Relaxed structures: P4/nmm NdSF(001) on P42/mnm SnO2(100)

5 cells of NdSF(001) on 5 of SnO2(100), with [110] along [01-1]; the film is strained by +3.3% and −4.7% in the plane and +1.1% along its normal. The learned potential PET-MAD placed the film on the substrate, for up to three pairs of terminations. DFT then relaxed up to 6 Å on each side of the interface, with the rest of the substrate held and the rest of the film rigid, and the same atoms of each slab alone.

The interface (30 F, 30 Nd, 80 O, 30 S and 40 Sn atoms), relaxed in r2SCAN+rVV10:
210
Lattice="3.2048 4.7519 0 -9.6145 9.5039 0 0 0 53.76" pbc="T T F"
O -0.001 1.725 6.985
O -6.41 6.477 6.985
O -3.206 6.477 6.985
O -0.001 6.477 6.985
O -6.41 11.229 6.985
Sn -1.603 2.321 8.02
Sn -4.808 7.073 8.02
Sn -1.604 7.073 8.02
Sn -8.013 11.825 8.02
Sn -4.808 11.825 8.02
O -3.205 3.425 8.879
O 0 3.425 8.879
O -6.41 8.177 8.879
O -3.205 8.177 8.879
O -6.41 12.929 8.879
O -4.809 5.725 9.537
O -1.604 5.725 9.537
O 1.601 5.725 9.537
O -8.013 10.477 9.537
O -4.809 10.477 9.537
Sn -0.001 0.005 10.421
Sn -3.206 4.757 10.421
Sn -0.001 4.757 10.421
Sn -6.411 9.509 10.421
Sn -3.206 9.509 10.421
O -1.604 3.822 11.329
O 1.601 3.822 11.329
O -8.013 8.574 11.329
O -4.809 8.574 11.329
O -1.604 8.574 11.329
O 0 1.451 11.881
O -3.205 6.203 11.881
O 0 6.203 11.881
O -6.41 10.955 11.881
O -3.205 10.955 11.881
Sn -1.602 2.376 12.793
Sn 1.602 2.376 12.793
Sn -4.807 7.128 12.793
Sn -1.602 7.128 12.793
Sn -4.807 11.88 12.793
O -3.205 3.3 13.717
O 0 3.3 13.717
O -6.41 8.052 13.717
O -3.205 8.052 13.717
O -6.41 12.803 13.717
O -4.807 5.676 14.246
O -1.602 5.676 14.246
O 1.602 5.676 14.246
O -8.012 10.427 14.246
O -4.807 10.427 14.246
Sn 0 0 15.169
Sn -3.205 4.752 15.169
Sn 0 4.752 15.169
Sn -6.41 9.504 15.169
Sn -3.205 9.504 15.169
O -1.602 3.828 16.093
O 1.602 3.828 16.093
O -8.012 8.58 16.093
O -4.807 8.58 16.093
O -1.602 8.58 16.093
O 0 1.452 16.622
O -3.205 6.204 16.622
O 0 6.204 16.622
O -6.41 10.956 16.622
O -3.205 10.956 16.622
Sn -1.602 2.376 17.545
Sn 1.602 2.376 17.545
Sn -4.807 7.128 17.545
Sn -1.602 7.128 17.545
Sn -4.807 11.88 17.545
O -3.205 3.3 18.469
O 0 3.3 18.469
O -6.41 8.052 18.469
O -3.205 8.052 18.469
O -6.41 12.803 18.469
O -4.807 5.676 18.998
O -1.602 5.676 18.998
O 1.602 5.676 18.998
O -8.012 10.427 18.998
O -4.807 10.427 18.998
Sn 0 0 19.921
Sn -3.205 4.752 19.921
Sn 0 4.752 19.921
Sn -6.41 9.504 19.921
Sn -3.205 9.504 19.921
O -1.623 3.824 20.792
O 1.587 3.784 20.794
O -8 8.522 20.796
O -1.591 8.608 20.846
O -4.796 8.593 20.865
O -0.033 1.39 21.419
O -0.005 6.216 21.416
O -3.195 6.256 21.383
O -6.431 10.867 21.405
O -3.164 10.921 21.406
Sn -1.635 2.433 22.269
Sn -4.786 7.159 22.34
Sn -1.598 7.235 22.321
Sn -8.035 11.824 22.282
Sn -4.791 11.79 22.268
O -6.393 12.832 22.937
O -0.032 3.422 22.968
O -6.445 8.039 23.213
O -3.169 3.393 23.308
O -3.185 8.125 23.292
O -1.586 5.746 23.658
O -4.79 5.8 23.865
O 1.699 5.93 23.911
O -8.055 10.416 23.85
O -4.872 10.447 23.866
Sn 0.097 4.781 24.431
Sn -6.444 14.026 24.509
Sn -3.106 4.935 24.791
Sn -6.503 9.353 24.772
Sn -3.21 9.54 24.798
O 1.54 3.557 25.026
O -8.247 8.295 25.531
O -4.867 8.566 25.675
O -1.241 4.641 25.844
O -1.459 8.845 25.757
S -3.01 6.62 27.044
S -3.365 10.767 27.063
S -7.094 10.202 27.161
S -2.321 2.718 27.352
S 1.736 4.173 27.644
Nd -5.504 12.377 27.914
Nd -0.739 5.326 28.117
Nd -4.992 8.373 28.053
Nd -1.248 9.115 28.13
Nd 0.043 1.715 28.404
F -6.897 7.916 29.581
F -3.163 8.741 29.639
F -5.274 10.313 29.644
F -2.588 4.908 29.73
F -4.776 6.382 29.671
F -1.052 7.234 29.711
F -9.041 9.292 29.734
F -0.333 3.585 29.805
F -7.627 11.617 29.837
F 1.385 5.979 29.938
Nd 1.682 4.036 31.313
Nd -2.852 6.841 31.318
Nd -7.257 9.773 31.336
Nd -3.459 10.705 31.273
Nd -2.21 3.064 31.376
S 0.065 1.656 32.207
S -4.422 4.507 32.207
S -0.576 5.457 32.207
S -5.063 8.308 32.207
S -5.704 12.11 32.207
S -2.179 3.081 34.249
S 1.666 4.031 34.249
S -2.82 6.883 34.249
S -7.307 9.734 34.249
S -3.461 10.684 34.249
Nd 0.064 1.656 35.134
Nd -4.423 4.507 35.134
Nd -0.577 5.458 35.134
Nd -5.064 8.309 35.134
Nd -5.705 12.11 35.134
F -0.256 3.557 36.718
F -2.5 4.981 36.714
F 1.346 5.932 36.714
F -4.743 6.408 36.718
F -0.897 7.358 36.718
F -6.987 7.832 36.714
F -3.141 8.783 36.714
F -9.23 9.259 36.718
F -5.384 10.209 36.718
F -7.628 11.634 36.714
Nd -2.178 3.082 38.298
Nd 1.667 4.032 38.298
Nd -2.819 6.883 38.298
Nd -7.306 9.734 38.298
Nd -3.46 10.685 38.298
S 0.065 1.656 39.182
S -4.422 4.507 39.182
S -0.576 5.457 39.182
S -5.063 8.308 39.182
S -5.704 12.11 39.182
S -2.179 3.081 41.224
S 1.666 4.031 41.224
S -2.82 6.883 41.224
S -7.307 9.734 41.224
S -3.461 10.684 41.224
Nd 0.064 1.654 42.152
Nd -4.423 4.505 42.152
Nd -0.577 5.455 42.152
Nd -5.064 8.306 42.152
Nd -5.705 12.108 42.152
F -0.25 3.553 43.794
F -2.498 4.98 43.803
F 1.348 5.931 43.803
F -4.736 6.404 43.794
F -0.891 7.355 43.794
F -6.985 7.831 43.803
F -3.139 8.782 43.803
F -9.223 9.255 43.794
F -5.377 10.206 43.794
F -7.626 11.633 43.803
Nd -2.177 3.08 45.462
Nd 1.669 4.031 45.462
Nd -2.818 6.882 45.462
Nd -7.305 9.733 45.462
Nd -3.459 10.683 45.462
S 0.068 1.656 46.452
S -4.419 4.507 46.452
S -0.573 5.458 46.452
S -5.06 8.309 46.452
S -5.701 12.11 46.452

The strained slab of P4/nmm NdSF(001) alone (30 F, 30 Nd and 30 S atoms), relaxed in r2SCAN+rVV10:
90
Lattice="3.2048 4.7519 0 -9.6145 9.5039 0 0 0 33.6" pbc="T T F"
S -2.22 3.058 7.271
S 1.625 4.008 7.271
S -2.861 6.859 7.271
S -7.348 9.71 7.271
S -3.502 10.661 7.271
Nd 0.023 1.632 8.242
Nd -4.464 4.483 8.242
Nd -0.618 5.434 8.241
Nd -5.105 8.285 8.242
Nd -5.746 12.086 8.242
F -0.298 3.533 9.817
F -2.541 4.958 9.834
F 1.305 5.909 9.834
F -4.785 6.384 9.817
F -0.938 7.334 9.817
F -7.027 7.809 9.834
F -3.182 8.76 9.834
F -9.271 9.235 9.817
F -5.425 10.185 9.817
F -7.668 11.611 9.834
Nd -2.221 3.058 11.405
Nd 1.625 4.008 11.404
Nd -2.862 6.859 11.404
Nd -7.349 9.71 11.405
Nd -3.503 10.661 11.404
S 0.022 1.632 12.293
S -4.464 4.483 12.293
S -0.618 5.434 12.293
S -5.105 8.285 12.293
S -5.746 12.086 12.293
S -2.221 3.058 14.335
S 1.624 4.008 14.335
S -2.862 6.859 14.335
S -7.349 9.71 14.335
S -3.503 10.661 14.335
Nd 0.022 1.633 15.219
Nd -4.465 4.484 15.219
Nd -0.619 5.434 15.219
Nd -5.106 8.285 15.219
Nd -5.747 12.087 15.219
F -0.298 3.533 16.804
F -2.542 4.958 16.799
F 1.304 5.908 16.799
F -4.785 6.384 16.804
F -0.939 7.335 16.804
F -7.029 7.809 16.799
F -3.183 8.759 16.799
F -9.272 9.236 16.804
F -5.426 10.186 16.804
F -7.67 11.61 16.799
Nd -2.22 3.058 18.383
Nd 1.625 4.009 18.383
Nd -2.861 6.86 18.383
Nd -7.348 9.711 18.383
Nd -3.502 10.661 18.383
S 0.022 1.632 19.267
S -4.464 4.483 19.267
S -0.618 5.434 19.267
S -5.105 8.285 19.267
S -5.746 12.086 19.267
S -2.221 3.058 21.309
S 1.624 4.008 21.309
S -2.862 6.859 21.309
S -7.349 9.71 21.309
S -3.503 10.661 21.309
Nd 0.022 1.63 22.238
Nd -4.465 4.481 22.238
Nd -0.619 5.432 22.238
Nd -5.106 8.283 22.238
Nd -5.747 12.084 22.238
F -0.292 3.53 23.88
F -2.54 4.957 23.888
F 1.306 5.907 23.888
F -4.779 6.381 23.88
F -0.933 7.331 23.88
F -7.027 7.808 23.888
F -3.181 8.758 23.888
F -9.265 9.232 23.88
F -5.419 10.182 23.88
F -7.668 11.61 23.888
Nd -2.219 3.057 25.548
Nd 1.627 4.007 25.548
Nd -2.86 6.859 25.548
Nd -7.347 9.71 25.548
Nd -3.501 10.66 25.548
S 0.026 1.633 26.538
S -4.461 4.484 26.538
S -0.615 5.434 26.538
S -5.102 8.285 26.538
S -5.743 12.087 26.538
